Relaxed point defects in InGaAl2P4 (Pmn21)

Each is one defect in a periodic cell, named by the atoms that it adds and removes. Nearby atoms may have rearranged, and its site needn't be the most stable one. Unless it was free, the lattice is the bulk crystal's, which may come from another functional.

One interstitial P atom (Al16Ga8In8P33, charge -3), loosely relaxed in r2SCAN:
65
Lattice="7.8756 6.794 -6.4708 7.8756 -6.794 -6.4708 -7.8756 6.794 -6.4708" pbc="T T T"
P 7.87 5.519 -16.661
In 3.959 7.91 -16.157
Al 5.883 4.46 -16.082
Al 9.87 4.472 -16.103
P 2.262 11.129 -13.873
P 7.894 1.27 -13.806
P 2.129 4.423 -13.773
P 5.829 4.457 -13.721
P 9.941 4.478 -13.736
P 4.038 1.112 -13.599
P 11.747 1.099 -13.601
P 3.993 7.846 -13.598
In 7.876 5.77 -12.956
Al 5.963 2.268 -12.908
Al 9.828 2.276 -12.914
Ga 3.956 5.598 -12.908
Al 2.034 9.012 -12.941
Al 2.094 2.222 -12.847
P 0.542 0.484 -12.692
In 0.06 11.566 -12.647
P 3.907 -1.25 -10.564
P 9.744 2.304 -10.555
P -1.922 2.372 -10.643
P -1.88 9.117 -10.573
P 1.884 9.115 -10.581
P 11.824 -1.299 -10.524
P 6.043 2.31 -10.539
P 1.975 2.475 -10.508
P 3.97 5.525 -10.533
P 0.015 5.691 -10.382
P 7.884 -1.102 -10.329
Ga 0.052 1.11 -10.303
P 7.888 5.702 -10.348
Al 9.836 -2.309 -9.675
Al 5.89 -2.239 -9.713
In 3.941 1.146 -9.668
Al -1.945 4.526 -9.705
Al 5.932 4.51 -9.703
Al 9.853 4.496 -9.717
In -3.945 7.912 -9.693
In 3.96 7.928 -9.705
Ga 0.001 7.974 -9.727
Ga 7.895 1.168 -9.641
Al 1.995 4.604 -9.624
P 7.656 -4.859 -7.59
P 0.005 1.312 -7.459
P 5.726 4.455 -7.356
P 5.711 -2.173 -7.346
P 7.892 1.245 -7.269
P -2.036 4.504 -7.34
P 2.055 4.532 -7.276
P 3.902 1.148 -7.109
Al 5.677 -4.354 -6.509
In 7.898 -1.201 -6.494
Al -1.914 2.29 -6.531
Al 1.902 2.307 -6.505
Al 5.9 2.288 -6.465
Ga -3.917 5.642 -6.48
Ga 3.88 -1.088 -6.431
Ga 3.937 5.637 -6.429
In -0.004 5.678 -6.419
P -1.898 2.391 -4.169
P 3.941 -1.286 -4.075
P 1.862 2.325 -4.131
Ga -0.052 1.22 -3.314

One interstitial P atom (Al16Ga8In8P33, charge +2, atomic moments summing to 0.5 μB), loosely relaxed in r2SCAN:
65
Lattice="7.8756 6.794 -6.4708 7.8756 -6.794 -6.4708 -7.8756 6.794 -6.4708" pbc="T T T"
P 7.895 5.677 -16.877
Al 5.907 4.523 -16.211
Al 9.822 4.476 -16.189
P 7.876 1.281 -13.824
P 2.067 4.499 -13.836
P 5.811 4.5 -13.835
P 9.948 4.472 -13.828
P 2.057 11.272 -13.831
P 3.94 7.959 -13.659
P 3.94 1.062 -13.642
P 11.815 1.105 -13.62
Ga 3.939 5.702 -13.06
Al 1.993 2.279 -13.026
Al 5.887 2.279 -13.025
Al 9.843 2.279 -12.974
In 7.887 5.664 -12.961
Al 1.968 9.087 -12.978
P 3.941 3.321 -11.184
P 3.939 -1.393 -10.614
P 11.815 -1.26 -10.586
P -1.85 2.324 -10.602
P 1.917 2.338 -10.607
P 5.964 2.337 -10.606
P 9.73 2.323 -10.602
P 3.94 5.521 -10.608
P -1.878 9.116 -10.587
P 1.83 9.089 -10.609
P 7.86 -1.117 -10.406
P -0.037 5.706 -10.408
P 7.917 5.707 -10.408
Al 5.933 -2.319 -9.719
Al 9.847 -2.272 -9.741
Ga -0.086 1.107 -9.668
Ga 7.967 1.106 -9.667
In 11.816 1.136 -9.739
Al -1.97 4.511 -9.722
Al 9.849 4.511 -9.721
Al 1.876 4.58 -9.659
Al 6.004 4.58 -9.659
Ga -0.027 7.966 -9.713
In 3.939 8.087 -9.674
In 3.94 0.881 -9.589
P 7.878 -5.512 -7.353
P 5.806 -2.322 -7.358
P -2.055 4.478 -7.361
P 0.008 1.272 -7.333
P 7.872 1.272 -7.331
P 2.068 4.485 -7.327
P 5.811 4.484 -7.327
P 3.94 1.084 -7.097
Al 5.912 -4.516 -6.504
Ga 3.94 -1.207 -6.463
In 7.867 -1.13 -6.49
Al -1.964 2.294 -6.507
Al 1.973 2.283 -6.483
Al 5.906 2.282 -6.482
Ga -3.936 5.59 -6.514
Ga 3.94 5.632 -6.481
In -0.013 5.691 -6.489
In 7.89 5.691 -6.489
P 3.939 -1.298 -4.105
P -1.827 2.295 -4.14
P 1.881 2.321 -4.117
In 3.94 1.101 -3.265
Ga 0.03 1.172 -3.242

One interstitial P atom (Al16Ga8In8P33, charge -2, atomic moments summing to 0.4 μB), loosely relaxed in r2SCAN:
65
Lattice="7.8756 6.794 -6.4708 7.8756 -6.794 -6.4708 -7.8756 6.794 -6.4708" pbc="T T T"
P 7.87 5.491 -16.679
In 3.958 7.91 -16.153
Al 5.88 4.446 -16.077
Al 9.872 4.454 -16.099
P 2.223 11.116 -13.851
P 7.895 1.27 -13.802
P 2.131 4.452 -13.779
P 5.833 4.453 -13.72
P 9.941 4.469 -13.733
P 4.034 1.108 -13.611
P 11.755 1.091 -13.612
P 3.997 7.848 -13.604
Al 2.115 2.26 -12.855
Al 5.96 2.261 -12.911
Al 9.833 2.266 -12.915
In 0.022 5.603 -12.945
Ga 3.968 5.605 -12.91
In 7.88 5.764 -12.942
Al 2.043 8.988 -12.933
P 0.556 0.535 -12.678
In 0.039 11.693 -12.706
P 3.901 -1.254 -10.558
P 9.746 2.298 -10.553
P -1.923 2.366 -10.64
P -1.884 9.094 -10.564
P 1.891 9.087 -10.567
P 11.828 -1.294 -10.519
P 6.039 2.3 -10.54
P 1.976 2.474 -10.504
P 3.976 5.533 -10.532
P 0.014 5.69 -10.372
P 7.883 -1.102 -10.336
Ga 0.052 1.102 -10.307
P 7.888 5.716 -10.334
Al 9.839 -2.301 -9.681
Al 5.889 -2.236 -9.717
In 3.939 1.14 -9.669
Al -1.95 4.526 -9.701
Al 5.936 4.507 -9.708
Al 9.845 4.496 -9.71
In 3.976 7.926 -9.705
Ga 0 7.962 -9.713
Ga 7.894 1.164 -9.648
Al 2.002 4.608 -9.623
P 7.67 -4.823 -7.585
P 0.005 1.298 -7.479
P 5.729 4.423 -7.353
P 5.716 -2.165 -7.349
P 7.889 1.249 -7.274
P -2.049 4.503 -7.337
P 2.062 4.534 -7.274
P 3.892 1.137 -7.117
Al 5.679 -4.348 -6.511
Al -1.915 2.284 -6.542
Al 1.903 2.303 -6.516
Al 5.879 2.253 -6.462
Ga -3.935 5.638 -6.468
Ga 3.879 -1.097 -6.431
Ga 3.947 5.631 -6.415
In -0.009 5.686 -6.426
P -1.897 2.387 -4.174
P 3.936 -1.284 -4.07
P 1.87 2.326 -4.138
Ga -0.045 1.237 -3.309
In 3.921 1.113 -3.225

One interstitial Ga atom (Al16Ga9In8P32, charge +3), loosely relaxed in r2SCAN:
65
Lattice="7.8756 6.794 -6.4708 7.8756 -6.794 -6.4708 -7.8756 6.794 -6.4708" pbc="T T T"
P 7.875 5.654 -16.855
Al 5.914 4.501 -16.176
Al 9.836 4.502 -16.175
P 7.875 1.254 -13.845
P 2.101 4.467 -13.822
P 5.812 4.481 -13.817
P 9.939 4.481 -13.816
P 2.054 11.305 -13.822
P 4.003 1.048 -13.656
P 11.747 1.048 -13.656
P 3.942 7.91 -13.627
Al 2.116 2.233 -13.026
Al 5.914 2.28 -12.986
Al 9.836 2.28 -12.985
Ga 3.957 5.634 -12.951
Al 1.99 9.109 -12.962
In 7.875 5.662 -12.914
In -0.001 12.489 -12.924
Ga -0.005 3.384 -11.619
P 3.925 -1.293 -10.581
P 11.825 -1.292 -10.582
P -1.863 2.315 -10.582
P 1.86 2.316 -10.583
P 6.018 2.351 -10.616
P 9.731 2.351 -10.616
P 3.951 5.521 -10.588
P -1.883 9.103 -10.604
P 1.881 9.104 -10.603
P 7.875 -1.09 -10.375
P -0.001 5.597 -10.403
P 7.875 5.73 -10.354
Ga 7.874 1.188 -9.754
Al 5.912 -2.281 -9.739
Al 9.838 -2.281 -9.74
In 4.083 1.049 -9.684
In 11.664 1.049 -9.684
Al 5.924 4.545 -9.719
Al 9.825 4.544 -9.717
In 3.937 7.905 -9.733
Ga -0.001 8.029 -9.741
Ga 0 1.062 -9.625
Al -2.047 4.538 -9.646
Al 2.044 4.537 -9.645
P 7.875 1.354 -7.374
P 5.82 4.511 -7.353
P 7.876 -5.433 -7.281
P 5.776 -2.328 -7.35
P 0 1.26 -7.301
P -2.061 4.466 -7.309
P 2.06 4.466 -7.308
P 3.933 1.116 -7.155
In 7.877 -1.02 -6.655
Al 5.758 -4.562 -6.554
Ga 3.919 -1.16 -6.479
Al -1.968 2.271 -6.476
Al 1.967 2.271 -6.476
Al 5.885 2.315 -6.491
Ga -3.935 5.592 -6.476
Ga 3.934 5.593 -6.477
In -0.001 5.677 -6.459
P 3.921 -1.274 -4.116
P -1.881 2.317 -4.106
P 1.879 2.317 -4.106
In 3.938 1.111 -3.262
Ga -0.001 1.22 -3.242

One interstitial Ga atom (Al16Ga9In8P32, charge +1), loosely relaxed in r2SCAN:
65
Lattice="7.8756 6.794 -6.4708 7.8756 -6.794 -6.4708 -7.8756 6.794 -6.4708" pbc="T T T"
P 7.875 5.584 -16.922
Al 5.894 4.48 -16.215
Al 9.855 4.48 -16.215
P 5.789 4.471 -13.851
P 9.959 4.471 -13.85
P 7.874 1.324 -13.842
P 2.064 4.481 -13.831
P 2.076 11.264 -13.844
P 3.922 7.894 -13.658
P 3.934 1.102 -13.643
P 11.814 1.103 -13.644
Al 1.97 2.277 -12.987
Al 5.886 2.285 -12.976
Al 9.863 2.285 -12.976
Ga 3.938 5.629 -12.987
Al 1.972 9.071 -12.977
In 7.874 5.572 -12.936
P 3.932 -1.279 -10.581
P 11.816 -1.279 -10.578
P -1.87 2.308 -10.602
P 1.868 2.309 -10.6
P 6.008 2.316 -10.608
P 9.74 2.315 -10.609
P 3.99 5.535 -10.622
P -1.889 9.093 -10.608
P 1.886 9.093 -10.609
P 7.874 -1.092 -10.381
P -0.001 5.725 -10.418
P 7.874 5.686 -10.395
Ga -0.002 1.018 -9.818
Al -2.03 4.569 -9.805
Al 2.029 4.57 -9.804
Al 5.912 -2.273 -9.733
Al 9.837 -2.273 -9.733
In 3.948 1.119 -9.737
In 11.8 1.12 -9.738
Ga 7.873 1.184 -9.729
Al 5.925 4.505 -9.739
Al 9.825 4.505 -9.74
In 3.948 7.916 -9.726
Ga -0.002 7.993 -9.743
Ga 0 3.423 -8.515
P 7.874 -5.527 -7.361
P 5.81 -2.313 -7.361
P -0.001 1.211 -7.357
P 7.874 1.293 -7.363
P -2.079 4.495 -7.381
P 2.077 4.494 -7.381
P 5.797 4.47 -7.373
P 3.951 1.099 -7.187
Al 5.901 -4.517 -6.518
Ga 3.935 -1.165 -6.516
In 7.875 -1.1 -6.514
Al -2.017 2.256 -6.482
Al 2.015 2.256 -6.482
Al 5.9 2.278 -6.507
Ga -3.978 5.641 -6.469
Ga 3.976 5.642 -6.468
In 7.875 5.653 -6.536
In -0.001 5.773 -6.441
P 3.884 -1.259 -4.151
P -1.867 2.326 -4.125
P 1.863 2.325 -4.124
In 3.925 1.122 -3.255
Ga -0.002 1.171 -3.266

One interstitial Ga atom (Al16Ga9In8P32, charge +2, atomic moments summing to 0.6 μB), loosely relaxed in r2SCAN:
65
Lattice="7.8756 6.794 -6.4708 7.8756 -6.794 -6.4708 -7.8756 6.794 -6.4708" pbc="T T T"
P 7.874 5.607 -16.921
Al 5.9 4.478 -16.226
Al 9.849 4.478 -16.227
P 5.795 4.479 -13.861
P 9.953 4.478 -13.861
P 7.874 1.316 -13.839
P 2.07 4.477 -13.832
P 2.08 11.259 -13.849
P 3.917 7.887 -13.661
P 3.94 1.111 -13.647
P 11.808 1.112 -13.648
Al 1.968 2.277 -12.991
Al 5.893 2.29 -12.972
Al 9.856 2.289 -12.972
Ga 3.938 5.628 -12.994
Al 1.971 9.064 -12.976
In 7.875 5.565 -12.939
P 3.938 -1.287 -10.593
P 11.81 -1.287 -10.592
P -1.875 2.306 -10.601
P 1.873 2.306 -10.601
P 6.009 2.317 -10.608
P 9.74 2.317 -10.608
P 3.997 5.546 -10.628
P -1.876 9.082 -10.609
P 1.874 9.082 -10.61
P 7.874 -1.092 -10.361
P -0.002 5.679 -10.399
P 7.875 5.697 -10.399
Ga -0.001 1.043 -9.827
Al -2.063 4.557 -9.825
Al 2.06 4.556 -9.825
Al 5.912 -2.276 -9.731
Al 9.836 -2.276 -9.731
In 3.957 1.112 -9.737
In 11.792 1.112 -9.737
Ga 7.874 1.189 -9.721
Al 5.924 4.506 -9.745
Al 9.825 4.506 -9.745
In 3.946 7.926 -9.729
Ga -0.001 7.968 -9.733
Ga -0.002 3.471 -8.455
P 7.874 -5.524 -7.364
P 5.803 -2.317 -7.361
P -0.002 1.27 -7.363
P 7.874 1.28 -7.354
P -2.054 4.466 -7.389
P 2.052 4.466 -7.389
P 5.793 4.465 -7.378
P 3.956 1.092 -7.19
Al 5.905 -4.517 -6.52
Ga 3.935 -1.167 -6.522
In 7.874 -1.121 -6.518
Al -2.038 2.244 -6.463
Al 2.035 2.244 -6.464
Al 5.902 2.269 -6.505
Ga -3.996 5.665 -6.473
Ga 3.994 5.665 -6.473
In 7.874 5.663 -6.539
In -0.001 5.792 -6.401
P 3.876 -1.247 -4.157
P -1.866 2.325 -4.119
P 1.864 2.325 -4.119
In 3.927 1.133 -3.258
Ga -0.001 1.176 -3.264

One interstitial Al atom (Al17Ga8In8P32, charge +3), loosely relaxed in r2SCAN:
65
Lattice="7.8756 6.794 -6.4708 7.8756 -6.794 -6.4708 -7.8756 6.794 -6.4708" pbc="T T T"
P 7.885 5.674 -16.851
Al 5.905 4.514 -16.202
Al 9.836 4.49 -16.172
P 7.964 1.218 -13.849
P 2.059 4.483 -13.805
P 5.816 4.481 -13.803
P 9.949 4.477 -13.811
P 2.08 11.314 -13.812
P 3.94 7.952 -13.669
P 11.816 1.081 -13.623
P 3.94 1.199 -13.546
Al 6.07 2.248 -13.061
Al 1.811 2.251 -13.059
Al 9.874 2.286 -12.958
Ga 3.937 5.725 -13.046
Al 1.977 9.109 -12.976
In 7.905 5.692 -12.941
In -0.009 12.434 -12.932
Al 3.945 3.228 -11.667
P 3.939 -1.325 -10.563
P 11.814 -1.281 -10.576
P -1.852 2.334 -10.592
P 9.733 2.333 -10.592
P 1.925 2.351 -10.623
P 5.956 2.35 -10.622
P 3.938 5.429 -10.611
P -1.856 9.112 -10.57
P 1.867 9.095 -10.609
P 7.87 -1.119 -10.381
P -0.019 5.696 -10.399
P 7.898 5.696 -10.399
In 11.816 1.119 -9.759
Al 5.919 -2.304 -9.701
Al 9.848 -2.281 -9.732
Ga -0.068 1.115 -9.691
Ga 7.949 1.115 -9.69
Al -1.967 4.53 -9.707
Al 1.895 4.549 -9.669
Al 5.984 4.55 -9.669
Al 9.846 4.53 -9.706
Ga 0.007 7.954 -9.743
In 3.94 8.007 -9.69
In 3.94 0.974 -9.581
P 7.793 -5.575 -7.378
P 5.804 -2.318 -7.34
P 0.008 1.293 -7.345
P 7.872 1.294 -7.344
P -2.077 4.521 -7.342
P 2.078 4.463 -7.331
P 5.801 4.464 -7.331
P 3.94 1.086 -7.087
Al 5.882 -4.509 -6.488
In 7.848 -1.102 -6.47
Al -1.972 2.315 -6.506
Al 1.979 2.276 -6.469
Al 5.901 2.277 -6.469
In 0.012 5.639 -6.462
Ga 3.939 5.61 -6.472
Ga 3.939 -1.193 -6.441
Ga -3.937 5.647 -6.44
P 3.939 -1.266 -4.071
P -1.862 2.302 -4.139
P 1.86 2.317 -4.098
Ga -0.004 1.16 -3.271
In 3.94 1.149 -3.249

One interstitial Al atom (Al17Ga8In8P32, charge +1), loosely relaxed in r2SCAN:
65
Lattice="7.8756 6.794 -6.4708 7.8756 -6.794 -6.4708 -7.8756 6.794 -6.4708" pbc="T T T"
P 7.875 5.572 -16.919
Al 5.888 4.475 -16.217
Al 9.862 4.475 -16.218
P 5.788 4.472 -13.854
P 9.962 4.472 -13.854
P 7.873 1.333 -13.844
P 2.062 4.478 -13.827
P 2.08 11.264 -13.846
P 3.921 7.894 -13.66
P 3.937 1.107 -13.638
P 11.81 1.108 -13.638
Al 1.969 2.276 -12.977
Al 5.886 2.291 -12.972
Al 9.861 2.291 -12.973
Ga 3.939 5.629 -12.99
Al 1.973 9.075 -12.977
In 7.875 5.578 -12.946
P 3.935 -1.281 -10.584
P 11.813 -1.281 -10.583
P -1.86 2.317 -10.586
P 1.855 2.317 -10.584
P 6.007 2.316 -10.605
P 9.74 2.315 -10.606
P 3.996 5.538 -10.624
P -1.893 9.089 -10.607
P 1.89 9.089 -10.608
P 7.874 -1.091 -10.376
P -0.001 5.713 -10.401
P 7.875 5.687 -10.4
Ga -0.003 1.008 -9.828
Al -2.033 4.575 -9.816
Al 2.033 4.576 -9.816
Al 5.911 -2.273 -9.729
Al 9.837 -2.274 -9.73
In 3.944 1.118 -9.742
In 11.803 1.118 -9.743
Ga 7.873 1.185 -9.725
Al 5.929 4.506 -9.74
Al 9.821 4.505 -9.741
In 3.949 7.917 -9.722
Ga -0.001 7.992 -9.746
Al 0.001 3.412 -8.496
P 7.874 -5.531 -7.357
P 5.811 -2.316 -7.356
P -0.002 1.244 -7.371
P 7.874 1.294 -7.359
P -2.04 4.479 -7.405
P 2.039 4.477 -7.405
P 5.793 4.47 -7.375
P 3.953 1.099 -7.189
Al 5.904 -4.519 -6.508
Ga 3.935 -1.165 -6.517
In 7.874 -1.1 -6.506
Al -2.023 2.256 -6.48
Al 2.02 2.254 -6.48
Al 5.901 2.28 -6.506
Ga -3.962 5.637 -6.479
Ga 3.96 5.638 -6.478
In 7.875 5.645 -6.535
In -0.001 5.79 -6.433
P 3.878 -1.256 -4.152
P -1.867 2.326 -4.123
P 1.863 2.326 -4.124
In 3.923 1.123 -3.251
Ga -0.002 1.17 -3.265

One interstitial Al atom (Al17Ga8In8P32, charge +2, atomic moments summing to 0.5 μB), loosely relaxed in r2SCAN:
65
Lattice="7.8756 6.794 -6.4708 7.8756 -6.794 -6.4708 -7.8756 6.794 -6.4708" pbc="T T T"
P 7.883 5.682 -16.85
Al 5.908 4.517 -16.193
Al 9.832 4.493 -16.18
P 7.948 1.234 -13.842
P 2.068 4.479 -13.801
P 5.81 4.479 -13.8
P 9.951 4.475 -13.816
P 2.063 11.298 -13.814
P 3.94 7.97 -13.662
P 3.94 1.132 -13.582
P 11.815 1.094 -13.615
Al 1.862 2.234 -13.05
Al 6.018 2.234 -13.05
Al 9.87 2.285 -12.955
Ga 3.939 5.739 -13.033
Al 1.969 9.105 -12.969
In 7.896 5.68 -12.949
In -0.009 12.446 -12.932
Al 3.941 3.279 -11.649
P 3.939 -1.333 -10.579
P 11.815 -1.276 -10.572
P -1.855 2.328 -10.589
P 1.911 2.336 -10.619
P 5.969 2.336 -10.619
P 9.735 2.328 -10.589
P 3.939 5.499 -10.593
P -1.865 9.111 -10.568
P 1.861 9.102 -10.603
P 7.871 -1.113 -10.38
P -0.017 5.695 -10.4
P 7.896 5.696 -10.4
Al 5.922 -2.301 -9.709
Al 9.846 -2.277 -9.723
Ga -0.045 1.136 -9.691
Ga 7.926 1.135 -9.691
In 11.815 1.129 -9.748
Al -1.964 4.521 -9.71
Al 9.843 4.521 -9.71
Al 1.908 4.551 -9.678
Al 5.972 4.551 -9.678
Ga 0.005 7.957 -9.737
In 3.94 7.999 -9.686
In 3.94 0.979 -9.608
P 7.807 -5.56 -7.37
P 5.803 -2.318 -7.344
P 0.004 1.284 -7.337
P 7.875 1.284 -7.337
P -2.061 4.504 -7.344
P 2.077 4.464 -7.331
P 5.802 4.464 -7.332
P 3.94 1.085 -7.102
Al 5.885 -4.509 -6.485
In 7.858 -1.114 -6.479
Al -1.964 2.311 -6.498
Al 1.977 2.273 -6.47
Al 5.902 2.273 -6.47
Ga -3.936 5.623 -6.472
Ga 3.94 5.619 -6.473
In 0.012 5.652 -6.462
Ga 3.939 -1.192 -6.449
P 3.939 -1.281 -4.081
P -1.858 2.308 -4.132
P 1.868 2.317 -4.098
Ga -0.002 1.163 -3.266
In 3.939 1.122 -3.244

One interstitial In atom (Al16Ga8In9P32, charge +3), loosely relaxed in r2SCAN:
65
Lattice="7.8756 6.794 -6.4708 7.8756 -6.794 -6.4708 -7.8756 6.794 -6.4708" pbc="T T T"
P 7.874 5.651 -16.84
Al 5.905 4.509 -16.17
Al 9.844 4.509 -16.171
P 7.875 1.262 -13.831
P 2.064 4.452 -13.795
P 5.798 4.485 -13.811
P 9.95 4.484 -13.812
P 2.073 11.318 -13.815
P 4.048 1.029 -13.672
P 11.704 1.03 -13.672
P 3.931 7.893 -13.618
Al 2.164 2.161 -13.031
Al 5.925 2.293 -12.977
Al 9.826 2.293 -12.977
Al 2.013 9.135 -12.953
Ga 3.944 5.623 -12.925
In 7.875 5.655 -12.915
In -0.001 12.453 -12.903
In 0.004 3.459 -11.903
P 3.941 -1.295 -10.563
P 11.807 -1.295 -10.563
P -1.883 2.287 -10.565
P 1.884 2.285 -10.563
P 6.004 2.353 -10.613
P 9.748 2.352 -10.613
P 3.944 5.515 -10.571
P -1.876 9.116 -10.598
P 1.875 9.116 -10.598
P 7.874 -1.085 -10.367
P -0.001 5.654 -10.385
P 7.874 5.706 -10.358
Ga 7.876 1.208 -9.796
Al 5.927 -2.293 -9.732
Al 9.821 -2.292 -9.732
In 4.061 1.059 -9.68
In 11.692 1.059 -9.681
Al 5.918 4.538 -9.709
Al 9.831 4.539 -9.71
In 3.926 7.905 -9.748
Ga 0 8.039 -9.724
Ga 0 1.073 -9.635
Al -2.032 4.526 -9.644
Al 2.031 4.526 -9.643
P 7.875 1.477 -7.421
P 7.876 -5.495 -7.308
P 5.805 -2.34 -7.326
P -0.001 1.247 -7.301
P -2.055 4.449 -7.304
P 2.053 4.449 -7.303
P 5.8 4.524 -7.343
P 3.943 1.1 -7.147
In 7.87 -0.827 -6.657
Al 5.713 -4.63 -6.561
Ga 3.926 -1.17 -6.454
Al -1.969 2.252 -6.472
Al 1.967 2.252 -6.472
Al 5.863 2.341 -6.482
Ga -3.914 5.586 -6.458
Ga 3.912 5.587 -6.458
In -0.001 5.675 -6.459
P 3.929 -1.28 -4.1
P -1.876 2.306 -4.101
P 1.875 2.307 -4.101
In 3.948 1.11 -3.278
Ga 0 1.189 -3.263

One interstitial In atom (Al16Ga8In9P32, charge +1), relaxed in r2SCAN:
65
Lattice="7.8756 6.794 -6.4708 7.8756 -6.794 -6.4708 -7.8756 6.794 -6.4708" pbc="T T T"
P 7.875 5.537 -16.939
Al 5.89 4.463 -16.21
Al 9.859 4.464 -16.21
P 5.789 4.453 -13.851
P 9.959 4.453 -13.851
P 7.874 1.331 -13.841
P 2.063 4.489 -13.831
P 2.071 11.261 -13.841
P 3.92 7.896 -13.658
P 3.924 1.103 -13.64
P 11.824 1.104 -13.641
Al 1.97 2.285 -12.994
Al 5.878 2.274 -12.974
Al 9.87 2.275 -12.974
Ga 3.948 5.631 -13.005
Al 1.972 9.072 -12.975
In 7.874 5.532 -12.919
P 3.923 -1.277 -10.57
P 11.825 -1.276 -10.569
P -1.883 2.309 -10.61
P 1.881 2.309 -10.609
P 6.008 2.315 -10.608
P 9.74 2.315 -10.609
P 4.03 5.554 -10.642
P -1.896 9.083 -10.607
P 1.894 9.084 -10.608
P 7.874 -1.085 -10.372
P -0.001 5.739 -10.432
P 7.874 5.68 -10.383
Ga -0.001 0.952 -9.825
Al -2.091 4.607 -9.821
Al 2.09 4.608 -9.82
Al 5.91 -2.266 -9.732
Al 9.838 -2.265 -9.733
In 3.951 1.12 -9.734
In 11.797 1.12 -9.735
Ga 7.874 1.188 -9.729
Al 5.935 4.5 -9.732
Al 9.813 4.499 -9.732
In 3.957 7.923 -9.719
Ga -0.001 7.999 -9.742
In -0.001 3.423 -8.588
P 7.874 -5.526 -7.361
P 5.81 -2.305 -7.36
P 7.874 1.302 -7.366
P -2.12 4.522 -7.362
P 2.118 4.522 -7.362
P 5.802 4.467 -7.37
P -0.001 1.149 -7.325
P 3.953 1.101 -7.186
Al 5.902 -4.51 -6.524
Ga 3.925 -1.164 -6.533
In 7.874 -1.087 -6.525
Al -2.021 2.254 -6.474
Al 2.019 2.254 -6.473
Al 5.901 2.278 -6.504
In 7.875 5.647 -6.55
Ga -4.004 5.651 -6.454
Ga 4.002 5.652 -6.453
In -0.002 5.786 -6.429
P 3.843 -1.24 -4.169
P -1.864 2.333 -4.118
P 1.862 2.334 -4.118
Ga -0.001 1.172 -3.267
In 3.915 1.129 -3.247

One interstitial In atom (Al16Ga8In9P32, charge +2, atomic moments summing to 0.6 μB), loosely relaxed in r2SCAN:
65
Lattice="7.8756 6.794 -6.4708 7.8756 -6.794 -6.4708 -7.8756 6.794 -6.4708" pbc="T T T"
P 7.875 5.657 -16.847
Al 5.904 4.512 -16.178
Al 9.845 4.511 -16.178
P 7.875 1.27 -13.812
P 2.051 4.467 -13.798
P 5.799 4.484 -13.815
P 9.949 4.484 -13.816
P 2.09 11.312 -13.815
P 4.038 1.044 -13.668
P 11.713 1.045 -13.667
P 3.925 7.886 -13.606
Al 2.13 2.164 -13.022
Al 5.921 2.295 -12.97
Al 9.829 2.295 -12.971
Ga 3.938 5.615 -12.93
In 7.874 5.654 -12.925
Al 2.015 9.136 -12.947
In -0.001 12.432 -12.921
In 0.001 3.485 -11.892
P 3.949 -1.302 -10.565
P 11.801 -1.302 -10.565
P -1.92 2.27 -10.562
P 1.919 2.27 -10.562
P 5.996 2.34 -10.608
P 9.754 2.341 -10.608
P 3.946 5.513 -10.572
P -1.874 9.12 -10.592
P 1.872 9.12 -10.592
P 7.875 -1.083 -10.366
P -0.001 5.699 -10.39
P 7.874 5.682 -10.371
Ga 7.875 1.217 -9.793
Al 5.928 -2.296 -9.727
Al 9.821 -2.296 -9.726
Ga -0.001 1.095 -9.656
In 4.036 1.058 -9.671
In 11.714 1.059 -9.671
Al -2.022 4.523 -9.662
Al 2.02 4.523 -9.662
Al 5.914 4.524 -9.711
Al 9.835 4.524 -9.711
In 3.926 7.906 -9.745
Ga -0.001 8.031 -9.705
P 7.875 1.52 -7.429
P 7.875 -5.541 -7.323
P 5.822 -2.327 -7.328
P -0.001 1.249 -7.31
P -2.054 4.448 -7.313
P 2.052 4.448 -7.313
P 5.784 4.519 -7.344
P 3.95 1.092 -7.134
In 7.873 -0.788 -6.652
Al 5.745 -4.63 -6.551
Ga 3.935 -1.179 -6.459
Al -1.971 2.25 -6.471
Al 1.97 2.25 -6.471
Al 5.86 2.342 -6.477
Ga -3.908 5.599 -6.461
Ga 3.907 5.599 -6.46
In -0.001 5.675 -6.46
P 3.927 -1.281 -4.101
P -1.867 2.3 -4.098
P 1.866 2.3 -4.098
In 3.948 1.112 -3.275
Ga -0.001 1.155 -3.253

P in place of one Ga atom (Al16Ga7In8P33, charge +1, atomic moments summing to 0.4 μB), loosely relaxed in r2SCAN:
64
Lattice="7.8756 6.794 -6.4708 7.8756 -6.794 -6.4708 -7.8756 6.794 -6.4708" pbc="T T T"
P 7.874 5.719 -16.846
Al 5.885 4.52 -16.177
Al 9.864 4.52 -16.177
In 3.924 7.882 -16.159
P 7.874 1.282 -13.799
P 2.057 4.467 -13.81
P 5.794 4.482 -13.815
P 9.955 4.482 -13.815
P 2.068 11.277 -13.819
P 3.932 1.107 -13.617
P 11.818 1.107 -13.616
P 3.926 7.889 -13.614
Al 1.958 2.265 -12.97
Al 5.895 2.28 -12.951
Al 9.854 2.28 -12.952
In 7.874 5.655 -12.979
Al 1.967 9.083 -12.951
Ga 3.922 5.614 -12.94
P 3.947 -1.286 -10.579
P 11.802 -1.286 -10.58
P 5.992 2.313 -10.579
P 9.757 2.314 -10.579
P 3.917 5.493 -10.572
P -1.87 9.129 -10.579
P 1.867 9.129 -10.579
P -1.822 2.303 -10.545
P 1.82 2.303 -10.545
P 7.874 -1.107 -10.376
P 0 5.719 -10.391
P 7.874 5.692 -10.414
Al 5.922 -2.297 -9.721
Al 9.827 -2.296 -9.72
In 3.949 1.089 -9.689
P -0.001 1.185 -9.733
Ga 7.875 1.17 -9.712
Al -1.934 4.544 -9.696
Al 1.934 4.545 -9.696
Al 5.909 4.515 -9.725
Al 9.84 4.515 -9.725
In 3.935 7.911 -9.719
Ga -0.001 7.992 -9.699
P 7.875 -5.527 -7.357
P -0.002 1.293 -7.428
P 5.816 -2.326 -7.34
P 7.875 1.285 -7.338
P -2.067 4.494 -7.341
P 2.064 4.494 -7.34
P 5.807 4.483 -7.348
P 3.948 1.094 -7.143
Al 5.916 -4.529 -6.499
Ga 3.951 -1.181 -6.468
In 7.874 -1.108 -6.481
Al -2.004 2.295 -6.514
Al 2.002 2.294 -6.514
Al 5.906 2.288 -6.48
Ga -3.945 5.633 -6.481
Ga 3.943 5.632 -6.482
In -0.002 5.685 -6.455
In 7.875 5.674 -6.496
P 3.957 -1.303 -4.101
P -1.859 2.3 -4.136
P 1.857 2.301 -4.136
Ga 0 1.16 -3.26
In 3.938 1.115 -3.249
